Relaxed structures from a DFT study of interstitial O in amorphous In2O3

They can include metastable forms and reference structures, such as a clean host or a free molecule. Learned potentials proposed many of the starting structures, and made any amorphous part.

A periodic cell (72 In and 109 O atoms, charge -2), relaxed in HSE06:
181
Lattice="13.5936 0 0 0 13.5936 0 0 0 13.5936" pbc="T T T"
O 3.655 2.923 0.158
In 11.081 8.943 0.303
O 3.315 11.637 0.322
O 0.1 12.478 0.285
In 11.614 12.999 0.343
In 6.654 10.408 0.412
O 8.28 11.649 0.407
In 5.978 7.372 0.514
O 12.816 4.713 0.667
O 1.264 6.783 0.741
O 9.595 0.281 0.941
O 12.03 1.497 0.909
In 8.039 4.725 0.935
O 4.109 8.456 1.022
O 5.624 0.521 1.135
In 4.765 4.484 1.125
O 11.981 7.171 1.158
O 13.262 9.673 1.446
In 10.982 5.373 1.508
O 2.525 0.386 1.611
In 0.418 0.988 1.622
In 1.117 4.824 1.63
In 2.615 9.884 1.594
O 7.064 8.704 1.814
O 1.236 2.864 1.905
In 4.231 12.634 1.934
In 10.155 2.053 1.951
O 8.237 2.885 2.041
O 6.306 5.69 1.978
O 9.201 6.271 2.079
O 10.28 9.553 2.124
O 3.12 5.125 2.228
O 5.744 11.043 2.201
In 9.137 12.117 2.197
In 0.065 7.752 2.305
In 3.153 2.231 2.405
O 11.246 12.226 2.428
In 6.66 1.643 2.58
O 5.061 2.943 2.731
O 11.027 3.766 2.836
In 8.886 8.166 2.867
In 12.078 10.294 3.018
O 2.948 11.232 3.067
O 1.926 8.479 3.202
O 7.895 0.051 3.296
O 0.657 5.96 3.385
O 13.464 0.793 3.545
In 5.763 9.116 3.453
In 2.897 6.602 3.668
O 8.342 10.936 3.735
O 4.818 13.252 3.877
In 6.39 5.993 4.027
O 4.743 7.369 3.997
In 6.551 12.101 3.97
O 10.494 1.31 4.062
O 12.803 8.525 4.12
In 11.933 13.198 4.22
O 7.346 7.904 4.328
O 2.591 2.389 4.401
O 13.044 11.346 4.517
In 11.343 3.132 4.735
O 9.944 8.561 4.785
O 5.42 10.527 4.946
In 3.555 11.841 4.958
O 8.185 5.475 5.068
In 1.083 9.101 5.08
In 8.878 0.413 5.223
In 0.882 1.537 5.241
O 13.307 3.365 5.281
O 5.638 4.516 5.293
In 0.587 5.213 5.317
O 2.685 5.168 5.324
O 7.426 1.926 5.509
In 9.399 10.511 5.494
O 10.324 12.411 5.472
In 3.967 3.358 5.559
O 2.015 13.244 5.602
In 11.625 8.088 5.955
O 7.195 12.654 5.984
O 12.823 0.177 6.078
In 7.457 3.91 6.118
In 8.5 7.336 6.072
O 2.14 10.576 6.088
O 1.849 7.454 6.161
In 0.486 11.949 6.251
O 4.534 1.559 6.442
O 10.482 3.727 6.47
O 12.895 6.293 6.511
O 13.198 9.259 6.737
O 7.93 9.517 6.683
In 6.291 0.741 6.903
In 6.237 10.875 6.929
O 4.411 12.143 6.985
O 10.328 6.889 7.068
O 10.536 9.996 7.234
In 3.04 0.363 7.318
O 9.406 0.65 7.276
O 1.476 1.818 7.285
In 3.121 6.047 7.255
In 11.359 13.316 7.481
O 3.843 4.139 7.559
In 11.502 5.199 7.702
O 7.437 6.734 7.762
In 0.543 7.761 7.882
O 5.111 9.472 7.954
O 13.004 11.862 8.048
O 7.779 3.565 8.121
In 9.776 2.59 8.152
In 3.316 10.586 8.167
O 11.705 1.636 8.45
In 8.878 9.774 8.573
In 12.138 10.053 8.64
O 7.497 11.443 8.647
O 2.211 12.428 8.673
In 0.155 2.261 8.764
O 13.139 4.24 8.784
O 1.594 6.214 8.802
O 4.183 6.9 8.771
O 6.822 0.752 8.881
In 6.015 7.795 8.866
O 1.902 9.204 8.87
O 3.936 1.049 9.08
In 3.889 3.075 9.25
O 10.218 4.43 9.159
In 8.245 5.419 9.213
O 12.508 8.068 9.168
In 8.57 13.209 9.17
O 10.617 12.614 9.332
In 0.513 12.378 9.903
O 9.264 1.505 9.98
In 2.708 7.689 10.031
O 7.439 9.05 9.956
O 10.443 9.724 9.97
O 2.015 3.219 10.148
O 4.476 11.262 10.053
O 13.474 0.725 10.214
In 7.272 2.29 10.283
In 0.641 5.043 10.371
O 6.646 6.42 10.384
In 3.641 13.128 10.355
In 11.324 1.045 10.511
O 9.515 6.543 10.559
In 6.588 10.903 10.612
O 5.346 3.27 10.729
In 11.241 7.793 10.843
O 12.859 11.026 10.817
O 8.1 4.091 10.97
O 8.441 12.018 11.084
In 10.652 11.402 11.209
O 12.177 5.832 11.326
In 10.263 4.569 11.401
O 2.078 12.053 11.425
O 11.522 2.854 11.532
O 1.573 6.702 11.535
O 3.823 8.561 11.51
In 8.05 7.676 11.663
In 6.197 4.95 11.813
O 7.037 1.038 12.01
O 3.568 0.805 12.058
In 3.647 10.531 12.104
O 10.671 13.384 12.071
In 2.282 2.669 12.197
O 0.817 4.172 12.321
O 9.846 8.425 12.397
O 12.633 8.494 12.395
O 5.636 11.324 12.401
O 6.643 8.801 12.698
In 8.47 13.347 12.755
In 13.33 6.535 12.911
In 13.539 10.415 12.885
In 5.334 1.712 13.03
O 0.831 1.428 13.058
In 12.827 2.957 13.086
O 4.575 5.985 13.124
O 7.444 6.166 13.082
In 2.933 7.432 13.112
O 1.853 9.541 13.228
O 11.376 10.973 13.178
In 2.026 13.196 13.205
O 6.326 3.615 13.511
O 9.931 4.388 13.547

A periodic cell (72 In and 108 O atoms), relaxed in r2SCAN:
180
Lattice="13.5936 0 0 0 13.5936 0 0 0 13.5936" pbc="T T T"
O 3.64 2.863 0.202
O 3.467 11.561 0.239
In 10.955 8.904 0.264
O 0.123 12.422 0.282
O 8.229 11.72 0.422
In 11.632 12.991 0.354
In 5.799 7.292 0.634
In 6.776 10.338 0.571
O 12.769 4.708 0.67
O 1.213 6.754 0.731
O 12.025 1.483 0.936
In 7.993 4.736 0.934
O 4.057 8.47 0.929
O 9.603 0.291 0.962
O 5.632 0.5 1.13
In 4.723 4.413 1.18
O 11.919 7.194 1.163
In 10.951 5.363 1.535
O 13.477 9.688 1.501
O 2.525 0.293 1.594
In 0.416 0.927 1.622
In 1.101 4.778 1.615
In 2.448 9.85 1.591
O 7.04 8.614 1.74
O 1.224 2.813 1.895
In 4.252 12.588 1.913
In 10.144 2.068 1.974
O 6.26 5.651 1.998
O 8.211 2.887 2.066
O 9.153 6.269 2.051
O 10.256 9.56 2.108
O 3.09 5.129 2.235
O 5.753 10.985 2.242
In 9.144 12.145 2.222
In 0.028 7.69 2.32
In 3.138 2.144 2.409
O 11.262 12.205 2.416
In 6.647 1.62 2.626
O 5.03 2.913 2.813
O 11.023 3.773 2.872
In 8.888 8.144 2.887
In 12.106 10.274 2.964
O 2.966 11.194 3.024
O 1.911 8.429 3.196
O 7.901 0.025 3.324
O 0.609 5.901 3.386
In 5.721 9.102 3.495
O 13.488 0.741 3.555
In 2.845 6.556 3.732
O 8.311 10.871 3.693
O 4.829 13.24 3.855
O 4.713 7.338 3.972
In 6.559 12.084 4.026
O 10.494 1.3 4.074
In 6.368 5.961 4.051
O 12.738 8.494 4.108
In 11.927 13.18 4.217
O 7.306 7.899 4.3
O 2.579 2.304 4.398
O 13.057 11.302 4.495
In 11.3 3.135 4.785
O 9.905 8.512 4.782
In 3.551 11.841 4.923
O 8.21 5.47 5.033
In 1.028 9.055 5.044
O 5.406 10.504 5.004
In 8.887 0.417 5.246
In 0.87 1.502 5.272
O 5.647 4.508 5.346
O 2.668 5.041 5.309
In 0.55 5.166 5.33
O 13.267 3.313 5.364
O 7.433 1.938 5.504
In 4.008 3.27 5.511
In 9.387 10.492 5.462
O 10.312 12.387 5.452
O 2.01 13.189 5.62
In 11.582 8.106 5.989
O 2.149 10.513 6.03
O 7.206 12.641 6.025
O 12.815 0.142 6.085
O 1.813 7.346 6.06
In 8.466 7.313 6.073
In 7.504 3.928 6.157
In 0.46 11.905 6.223
O 4.535 1.46 6.394
O 10.367 3.748 6.495
O 12.824 6.274 6.498
O 13.234 9.229 6.741
O 7.905 9.48 6.662
In 6.329 0.78 6.941
In 6.246 10.9 7.003
O 4.388 12.083 6.981
In 3.13 5.925 7.204
O 10.264 6.939 7.168
O 10.617 9.966 7.163
In 3.06 0.293 7.342
O 9.399 0.619 7.308
O 1.5 1.756 7.314
In 11.37 13.284 7.505
O 3.898 4.045 7.554
In 11.444 5.214 7.742
O 7.346 6.617 7.71
In 0.513 7.633 7.83
In 3.186 10.459 7.949
O 13.062 11.837 8.066
In 9.769 2.56 8.192
O 7.728 3.493 8.179
O 5.116 9.65 8.267
O 11.71 1.62 8.457
In 8.977 9.687 8.493
O 4.147 6.968 8.617
In 12.231 10.002 8.661
O 7.598 11.371 8.67
In 0.168 2.248 8.777
O 13.094 4.229 8.774
O 1.61 6.116 8.765
In 5.996 7.777 8.823
O 1.827 9.145 8.832
O 2.35 12.298 8.757
O 6.801 0.683 8.929
O 3.976 0.992 9.089
O 12.502 7.972 9.148
O 10.166 4.413 9.196
In 8.191 5.398 9.238
In 8.582 13.18 9.196
In 3.849 3.022 9.269
O 10.642 12.592 9.365
O 7.556 8.899 9.834
O 10.498 9.694 9.932
In 0.561 12.342 9.914
O 9.257 1.482 10.034
In 2.679 7.62 9.969
O 1.948 3.17 10.139
O 13.499 0.684 10.224
In 7.242 2.282 10.277
In 0.589 5.01 10.379
O 6.553 6.427 10.396
In 3.736 13.086 10.403
In 11.35 1.011 10.522
O 9.451 6.517 10.617
In 6.804 10.729 10.651
O 5.275 3.214 10.807
In 11.183 7.756 10.807
O 12.87 10.976 10.814
O 4.893 11.468 10.92
O 8.027 4.099 11.015
O 8.464 11.99 11.145
In 10.657 11.354 11.221
O 12.126 5.794 11.316
In 10.23 4.532 11.42
O 2.099 11.979 11.418
O 11.518 2.831 11.543
O 1.494 6.693 11.493
O 3.831 8.447 11.46
In 7.952 7.715 11.635
In 6.116 4.954 11.826
O 7.017 1.012 12.003
O 3.548 0.791 12.076
In 3.482 10.373 12.097
O 10.684 13.356 12.088
In 2.265 2.63 12.206
O 9.703 8.57 12.326
O 0.827 4.165 12.366
O 12.531 8.462 12.397
O 6.588 9.41 12.367
In 8.525 13.419 12.756
In 13.262 6.502 12.914
In 13.489 10.376 12.882
In 5.33 1.717 13.021
O 0.813 1.374 13.056
In 12.825 2.924 13.107
O 4.49 5.916 13.135
O 7.301 6.342 13.104
In 2.855 7.346 13.074
O 1.808 9.478 13.167
O 11.367 10.941 13.216
In 2.05 13.148 13.19
O 6.322 3.645 13.532
O 9.87 4.396 13.556
